Relaxed structures from a DFT study of Li on Zn's site at the coherent twin boundary on (111) in ZnSe (F-43m)

They can include metastable forms and reference structures, such as a clean host or a free molecule. Learned potentials proposed many of the starting structures, and made any amorphous part.

A guest at one site (LiSe120Zn119, charge -1), relaxed in r2SCAN:
240
Lattice="12.0207 -6.9402 0 0 13.8803 0 0 0 32.7394" pbc="T T T"
Se 6.011 -3.471 2.442
Se 10.018 -3.471 2.443
Se 0 0 2.443
Se 4.007 0 2.443
Se 8.014 0 2.438
Se 2.003 3.47 2.443
Se 6.01 3.47 2.442
Se 10.017 3.47 2.443
Se 0 6.941 2.442
Se 4.007 6.94 2.438
Se 8.014 6.94 2.443
Se 2.003 10.411 2.443
Zn 8.014 -4.627 3.271
Zn 2.003 -1.156 3.273
Zn 6.011 -1.156 3.267
Zn 10.016 -1.156 3.267
Zn 0 2.312 3.273
Zn 4.007 2.313 3.271
Zn 8.014 2.312 3.267
Zn 2.004 5.784 3.267
Zn 6.009 5.784 3.267
Zn 10.018 5.784 3.273
Zn 0 9.254 3.271
Zn 4.007 9.252 3.267
Se 8.015 -4.628 5.715
Se 2.004 -1.157 5.715
Se 6.014 -1.157 5.711
Se 10.015 -1.154 5.711
Se 0 2.313 5.715
Se 4.005 2.312 5.715
Se 8.012 2.31 5.711
Se 2.005 5.786 5.711
Se 6.007 5.784 5.711
Se 10.017 5.783 5.715
Se 0 9.255 5.715
Se 4.008 9.25 5.711
Zn 4.01 -2.316 6.541
Zn 8.016 -2.315 6.55
Zn 6.009 1.156 6.55
Zn 0 4.631 6.541
Zn 4.005 4.625 6.55
Zn 8.01 4.625 6.541
Zn 2.003 8.099 6.55
Zn 6.012 8.096 6.55
Zn 10.018 -5.784 6.56
Zn 2.003 1.156 6.56
Zn 10.018 1.159 6.55
Zn 0 11.568 6.56
Se 10.026 -5.788 9.001
Se 4.017 -2.319 8.983
Se 8.021 -2.317 8.998
Se 1.995 1.152 9.001
Se 6.004 1.152 8.998
Se 10.017 1.164 8.998
Se 0 4.639 8.984
Se 4 4.624 8.998
Se 8.004 4.621 8.983
Se 2.004 8.104 8.998
Se 6.016 8.093 8.998
Se 0 11.577 9.001
Zn 8.028 -4.635 9.831
Zn 6.013 -1.164 9.824
Zn 10.022 -1.151 9.824
Zn 3.993 2.305 9.831
Zn 8.006 2.315 9.824
Zn 1.998 5.789 9.824
Zn 6.008 5.776 9.824
Zn 0 9.27 9.831
Zn 4.014 9.255 9.824
Zn 2.021 -1.167 9.858
Zn 0 2.333 9.857
Zn 10 5.774 9.858
Se 8.024 -4.633 12.276
Se 2.017 -1.165 12.263
Se 6.023 -1.162 12.27
Se 10.015 -1.143 12.27
Se 0 2.329 12.263
Se 3.997 2.307 12.276
Se 8.002 2.305 12.27
Se 2.005 5.797 12.27
Se 5.998 5.778 12.27
Se 10.004 5.776 12.263
Se 4.018 9.245 12.27
Se 0 9.265 12.276
Zn 6.023 -3.478 13.076
Zn 10.055 -3.472 13.061
Li 0 0 13.09
Zn 3.986 -0.032 13.061
Zn 8.014 0 13.083
Zn 1.966 3.468 13.061
Zn 5.998 3.463 13.076
Zn 10 3.504 13.061
Zn 4.007 6.94 13.082
Zn 8.034 6.908 13.061
Zn 0 6.954 13.076
Zn 2.021 10.444 13.061
Se 6.008 -3.469 15.538
Se 10.015 -3.478 15.534
Se 4.001 0.005 15.534
Se 8.014 0 15.542
Se 2.005 3.462 15.534
Se 6.012 3.471 15.538
Se 10.024 3.472 15.534
Se 0 6.938 15.538
Se 4.007 6.94 15.542
Se 8.019 6.945 15.534
Se 1.996 10.413 15.534
Se 0 0 15.566
Zn 3.997 -2.308 16.336
Zn 8.021 -2.32 16.341
Zn 6.001 1.153 16.341
Zn 10.019 1.166 16.341
Zn 0 4.615 16.336
Zn 3.999 4.62 16.341
Zn 8.024 4.632 16.336
Zn 2.001 8.106 16.341
Zn 6.019 8.093 16.341
Zn 10.051 -5.803 16.355
Zn 1.969 1.137 16.355
Zn 0 11.606 16.355
Se 10.008 -5.779 18.826
Se 4.004 -2.312 18.807
Se 8.011 -2.313 18.809
Se 2.012 1.161 18.826
Se 6.012 1.159 18.809
Se 10.018 1.154 18.809
Se 0 4.623 18.807
Se 4.009 4.627 18.809
Se 8.016 4.628 18.807
Se 2.002 8.094 18.809
Se 6.008 8.099 18.809
Se 0 11.557 18.827
Zn 8.01 -4.625 19.626
Zn 1.999 -1.155 19.62
Zn 6.007 -1.156 19.615
Zn 10.017 -1.161 19.615
Zn 0 2.308 19.62
Zn 4.01 2.315 19.626
Zn 8.016 2.315 19.615
Zn 2.003 5.78 19.615
Zn 6.013 5.785 19.615
Zn 10.021 5.786 19.62
Zn 0 9.249 19.626
Zn 4.004 9.255 19.615
Se 8.01 -4.625 22.089
Se 2.004 -1.157 22.086
Se 6.009 -1.156 22.08
Se 10.017 -1.158 22.08
Se 0 2.314 22.086
Se 4.011 2.315 22.089
Se 8.015 2.313 22.08
Se 2.003 5.782 22.08
Se 6.011 5.784 22.08
Se 10.016 5.783 22.086
Se 0 9.249 22.089
Se 4.005 9.254 22.08
Zn 6.006 -3.468 22.901
Zn 10.016 -3.471 22.9
Zn 0 0 22.9
Zn 4.007 0 22.9
Zn 8.013 0 22.897
Zn 2.004 3.469 22.9
Zn 6.014 3.472 22.901
Zn 10.017 3.469 22.9
Zn 0 6.936 22.901
Zn 4.007 6.94 22.897
Zn 8.013 6.941 22.9
Zn 2.003 10.41 22.9
Se 6.009 -3.47 25.367
Se 10.017 -3.47 25.367
Se 0 0 25.367
Se 4.007 0 25.367
Se 8.014 0 25.364
Se 2.004 3.47 25.367
Se 6.012 3.471 25.367
Se 10.017 3.469 25.367
Se 0 6.938 25.367
Se 4.007 6.94 25.364
Se 8.013 6.94 25.367
Se 2.003 10.41 25.367
Zn 8.013 -4.627 26.182
Zn 2.003 -1.157 26.183
Zn 6.01 -1.156 26.183
Zn 10.016 -1.157 26.183
Zn 0 2.313 26.183
Zn 4.007 2.314 26.182
Zn 8.014 2.313 26.183
Zn 2.004 5.783 26.183
Zn 6.01 5.784 26.183
Zn 10.017 5.783 26.183
Zn 0 9.252 26.182
Zn 4.006 9.253 26.183
Se 8.014 -4.627 28.638
Se 2.003 -1.157 28.639
Se 6.01 -1.157 28.639
Se 10.017 -1.157 28.639
Se 0 2.313 28.639
Se 4.007 2.313 28.638
Se 8.014 2.313 28.639
Se 2.003 5.783 28.639
Se 6.01 5.783 28.639
Se 10.017 5.783 28.639
Se 0 9.253 28.638
Se 4.007 9.253 28.639
Zn 10.017 -5.784 29.458
Zn 4.007 -2.314 29.458
Zn 8.014 -2.314 29.457
Zn 2.003 1.156 29.458
Zn 6.01 1.157 29.457
Zn 10.017 1.157 29.457
Zn 0 4.627 29.458
Zn 4.007 4.626 29.457
Zn 8.014 4.626 29.458
Zn 2.003 8.097 29.457
Zn 6.011 8.097 29.457
Zn 0 11.567 29.458
Se 10.017 -5.784 31.91
Se 4.007 -2.314 31.91
Se 8.014 -2.314 31.909
Se 2.003 1.156 31.91
Se 6.01 1.156 31.909
Se 10.017 1.157 31.909
Se 0 4.627 31.91
Se 4.007 4.626 31.909
Se 8.014 4.626 31.91
Se 2.003 8.097 31.909
Se 6.011 8.097 31.909
Se 0 11.567 31.91
Zn 6.011 -3.47 32.733
Zn 10.017 -3.47 32.734
Zn 0 0 32.734
Zn 4.007 0 32.734
Zn 8.014 0 32.73
Zn 2.003 3.47 32.734
Zn 6.01 3.47 32.733
Zn 10.017 3.47 32.734
Zn 0 6.94 32.733
Zn 4.007 6.94 32.73
Zn 8.014 6.94 32.734
Zn 2.003 10.41 32.734

A guest at one site (LiSe120Zn119, charge -1), relaxed in r2SCAN:
240
Lattice="12.0207 -6.9402 0 0 13.8803 0 0 0 32.7394" pbc="T T T"
Se 6.013 -3.471 2.44
Se 10.025 -3.473 2.436
Se 4.001 -0.005 2.436
Se 8.014 0 2.444
Se 1.997 3.467 2.436
Se 6.009 3.469 2.44
Se 10.016 3.477 2.436
Se 0 6.942 2.44
Se 4.007 6.94 2.444
Se 8.02 6.935 2.436
Se 2.005 10.418 2.436
Se 0 0 2.466
Zn 8.024 -4.632 3.238
Zn 6.001 -1.153 3.242
Zn 10.019 -1.166 3.242
Zn 3.997 2.308 3.238
Zn 8.022 2.32 3.242
Zn 2.002 5.774 3.242
Zn 6.02 5.787 3.242
Zn 0 9.265 3.238
Zn 4 9.26 3.242
Zn 1.97 -1.137 3.256
Zn 0 2.274 3.256
Zn 10.052 5.803 3.256
Se 8.017 -4.628 5.708
Se 2.012 -1.162 5.727
Se 6.012 -1.159 5.71
Se 10.019 -1.154 5.71
Se 0 2.323 5.727
Se 4.005 2.312 5.708
Se 8.011 2.313 5.71
Se 2.003 5.786 5.71
Se 6.009 5.781 5.71
Se 10.009 5.779 5.727
Se 0 9.257 5.708
Se 4.01 9.253 5.71
Zn 10.022 -5.786 6.526
Zn 4.011 -2.315 6.532
Zn 8.017 -2.315 6.522
Zn 2 1.154 6.526
Zn 6.008 1.155 6.522
Zn 10.018 1.16 6.521
Zn 0 4.631 6.532
Zn 4.005 4.625 6.522
Zn 8.011 4.625 6.532
Zn 2.004 8.1 6.521
Zn 6.014 8.096 6.521
Zn 0 11.572 6.526
Se 10.017 -5.783 8.999
Se 4.01 -2.315 9.001
Se 8.015 -2.313 8.993
Se 2.004 1.157 8.999
Se 6.01 1.156 8.993
Se 10.017 1.158 8.993
Se 0 4.63 9.001
Se 4.006 4.627 8.993
Se 8.011 4.625 9.001
Se 2.004 8.098 8.993
Se 6.011 8.096 8.993
Se 0 11.566 8.999
Zn 8.014 -4.627 9.808
Zn 2.004 -1.157 9.809
Zn 6.013 -1.157 9.809
Zn 10.016 -1.155 9.809
Zn 0 2.314 9.809
Zn 4.007 2.314 9.808
Zn 8.013 2.311 9.809
Zn 2.005 5.786 9.809
Zn 6.008 5.784 9.809
Zn 10.017 5.783 9.809
Zn 0 9.253 9.808
Zn 4.008 9.251 9.809
Se 8.013 -4.626 12.268
Se 2.004 -1.157 12.269
Se 6.011 -1.156 12.269
Se 10.017 -1.156 12.269
Se 0 2.314 12.269
Se 4.008 2.314 12.268
Se 8.014 2.313 12.269
Se 2.004 5.784 12.269
Se 6.01 5.784 12.269
Se 10.017 5.783 12.269
Se 0 9.253 12.268
Se 4.007 9.253 12.269
Zn 6.01 -3.47 13.083
Zn 10.017 -3.47 13.083
Zn 0 0 13.084
Zn 4.007 0 13.083
Zn 8.014 0 13.085
Zn 2.004 3.47 13.083
Zn 6.011 3.47 13.083
Zn 10.018 3.47 13.083
Zn 0 6.94 13.083
Zn 4.007 6.94 13.085
Zn 8.014 6.94 13.083
Zn 2.004 10.41 13.083
Se 6.01 -3.47 15.54
Se 10.017 -3.47 15.54
Se 0 0 15.54
Se 4.007 0 15.54
Se 8.014 0 15.541
Se 2.004 3.47 15.54
Se 6.011 3.47 15.54
Se 10.018 3.47 15.54
Se 0 6.94 15.54
Se 4.007 6.94 15.541
Se 8.014 6.94 15.54
Se 2.004 10.41 15.54
Zn 10.017 -5.783 16.359
Zn 4.007 -2.313 16.359
Zn 8.014 -2.314 16.359
Zn 2.004 1.157 16.359
Zn 6.01 1.157 16.359
Zn 10.018 1.157 16.359
Zn 0 4.627 16.359
Zn 4.007 4.626 16.359
Zn 8.014 4.627 16.359
Zn 2.003 8.097 16.359
Zn 6.011 8.097 16.359
Zn 0 11.567 16.359
Se 10.017 -5.783 18.811
Se 4.007 -2.313 18.811
Se 8.014 -2.314 18.811
Se 2.004 1.157 18.811
Se 6.01 1.157 18.811
Se 10.018 1.157 18.811
Se 0 4.627 18.812
Se 4.007 4.627 18.811
Se 8.014 4.627 18.811
Se 2.003 8.097 18.811
Se 6.011 8.097 18.811
Se 0 11.567 18.811
Zn 8.014 -4.627 19.635
Zn 2.003 -1.157 19.635
Zn 6.011 -1.156 19.634
Zn 10.017 -1.157 19.634
Zn 0 2.313 19.635
Zn 4.007 2.313 19.635
Zn 8.014 2.313 19.634
Zn 2.004 5.783 19.634
Zn 6.01 5.784 19.634
Zn 10.018 5.784 19.635
Zn 0 9.254 19.635
Zn 4.007 9.253 19.634
Se 8.013 -4.626 22.083
Se 2.003 -1.156 22.082
Se 6.01 -1.155 22.082
Se 10.016 -1.157 22.082
Se 0 2.313 22.082
Se 4.008 2.314 22.083
Se 8.015 2.313 22.082
Se 2.005 5.783 22.082
Se 6.01 5.785 22.082
Se 10.018 5.784 22.082
Se 0 9.253 22.083
Se 4.006 9.253 22.082
Zn 6.008 -3.469 22.913
Zn 10.018 -3.47 22.915
Zn 0 0 22.918
Zn 4.006 0 22.915
Zn 8.014 0 22.917
Zn 2.003 3.47 22.915
Zn 6.012 3.471 22.913
Zn 10.017 3.471 22.915
Zn 0 6.938 22.913
Zn 4.007 6.94 22.917
Zn 8.014 6.94 22.915
Zn 2.003 10.411 22.915
Se 6.004 -3.467 25.362
Se 10.018 -3.472 25.364
Se 0 0 25.366
Se 4.005 0.001 25.364
Se 8.014 0 25.368
Se 2.003 3.468 25.364
Se 6.016 3.474 25.362
Se 10.019 3.472 25.364
Se 0 6.933 25.362
Se 4.007 6.94 25.368
Se 8.016 6.941 25.364
Se 2.002 10.412 25.364
Zn 8.008 -4.624 26.19
Zn 2.002 -1.156 26.208
Zn 6.007 -1.154 26.198
Zn 10.017 -1.161 26.198
Zn 0 2.311 26.208
Zn 4.013 2.317 26.19
Zn 8.018 2.315 26.198
Zn 2.004 5.779 26.198
Zn 6.014 5.786 26.198
Zn 10.019 5.784 26.208
Zn 0 9.247 26.19
Zn 4.003 9.255 26.198
Se 8.004 -4.621 28.626
Se 1.995 -1.152 28.643
Se 6.004 -1.153 28.641
Se 10.017 -1.164 28.641
Se 0 2.304 28.643
Se 4.017 2.319 28.625
Se 8.021 2.317 28.641
Se 2.004 5.776 28.641
Se 6.017 5.787 28.641
Se 10.026 5.788 28.643
Se 0 9.242 28.626
Se 4 9.257 28.641
Zn 10 -5.774 29.497
Zn 3.993 -2.305 29.471
Zn 8.006 -2.315 29.464
Zn 2.021 1.167 29.497
Zn 6.013 1.164 29.464
Zn 10.023 1.151 29.464
Zn 0 4.61 29.471
Zn 4.015 4.625 29.464
Zn 8.028 4.635 29.471
Zn 1.998 8.091 29.464
Zn 6.008 8.104 29.464
Zn 0 11.547 29.497
Se 10.004 -5.776 31.903
Se 3.997 -2.307 31.917
Se 8.003 -2.305 31.911
Se 10.016 1.143 31.911
Se 2.018 1.165 31.903
Se 6.023 1.162 31.911
Se 0 4.615 31.917
Se 4.018 4.635 31.911
Se 8.024 4.633 31.917
Se 2.005 8.083 31.911
Se 5.998 8.102 31.911
Se 0 11.551 31.903
Zn 5.998 -3.463 32.717
Zn 10 -3.504 32.702
Li 0 0 32.73
Zn 3.986 0.032 32.702
Zn 8.014 0 32.723
Zn 2.021 3.436 32.702
Zn 6.023 3.477 32.717
Zn 10.056 3.472 32.702
Zn 0 6.926 32.717
Zn 4.007 6.94 32.723
Zn 8.035 6.972 32.702
Zn 1.966 10.412 32.702
